Relaxed structures: Cr2S2Se

A second layer was laid on a sheet of Cr2S2Se, in different stackings. The atoms and the in-plane lattice relaxed, and the threefold axis kept the layers from sliding.

A sheet of Cr2S2Se, spin-polarized, relaxed in PBE+D3(BJ) (VASP) (doubtful: the cells may be in different spin or electronic states, so their differences needn't come from the stated change):
5
Lattice="3.5271 0 0 -1.7635 3.0545 0 0 0 19.3084" pbc="T T F"
S 0 2.036 6.305
Cr 0 0 7.337
Se 0 0 9.654
Cr 0 0 11.971
S 1.764 1.018 13.003

A sheet of Cr2S2Se, two layers, parallel, S over Cr, spin-polarized, relaxed in PBE+D3(BJ) (VASP):
10
Lattice="3.4089 0 0 -1.7045 2.9522 0 0 0 28.893" pbc="T T F"
S 1.704 0.984 6.27
Cr 0 1.968 7.351
Se 0 1.968 9.627
Cr 0 1.968 11.898
S 0 0 12.96
S 0 1.968 15.933
Cr 0 0 16.995
Se 0 0 19.266
Cr 0 0 21.542
S 1.704 0.984 22.623

A sheet of Cr2S2Se, two layers, parallel, S over S, spin-polarized, relaxed in PBE+D3(BJ) (VASP):
10
Lattice="3.4047 0 0 -1.7024 2.9486 0 0 0 29.593" pbc="T T F"
S 1.702 0.983 6.469
Cr 0 1.966 7.554
Se 0 1.966 9.831
Cr 0 1.966 12.103
S 0 0 13.168
S 0 0 16.425
Cr 1.702 0.983 17.49
Se 1.702 0.983 19.762
Cr 1.702 0.983 22.039
S 0 1.966 23.124

A sheet of Cr2S2Se, two layers, parallel, S over a deeper S, spin-polarized, relaxed in PBE+D3(BJ) (VASP):
10
Lattice="3.4031 0 0 -1.7016 2.9472 0 0 0 28.893" pbc="T T F"
S 1.702 0.982 6.363
Cr 0 1.965 7.446
Se 0 1.965 9.722
Cr 0 1.965 11.994
S 0 0 13.065
S 1.702 0.982 15.828
Cr 0 1.965 16.899
Se 0 1.965 19.171
Cr 0 1.965 21.447
S 0 0 22.53

A sheet of Cr2S2Se, two layers, turned 180°, S over Cr, spin-polarized, relaxed in PBE+D3(BJ) (VASP):
10
Lattice="3.4073 0 0 -1.7036 2.9508 0 0 0 28.893" pbc="T T F"
S 1.704 0.984 6.321
Cr 0 1.967 7.399
Se 0 1.967 9.674
Cr 0 1.967 11.945
S 0 0 13.015
S 0 1.967 15.885
Cr 1.704 0.984 16.946
Se 1.704 0.984 19.216
Cr 1.704 0.984 21.492
S 0 0 22.572
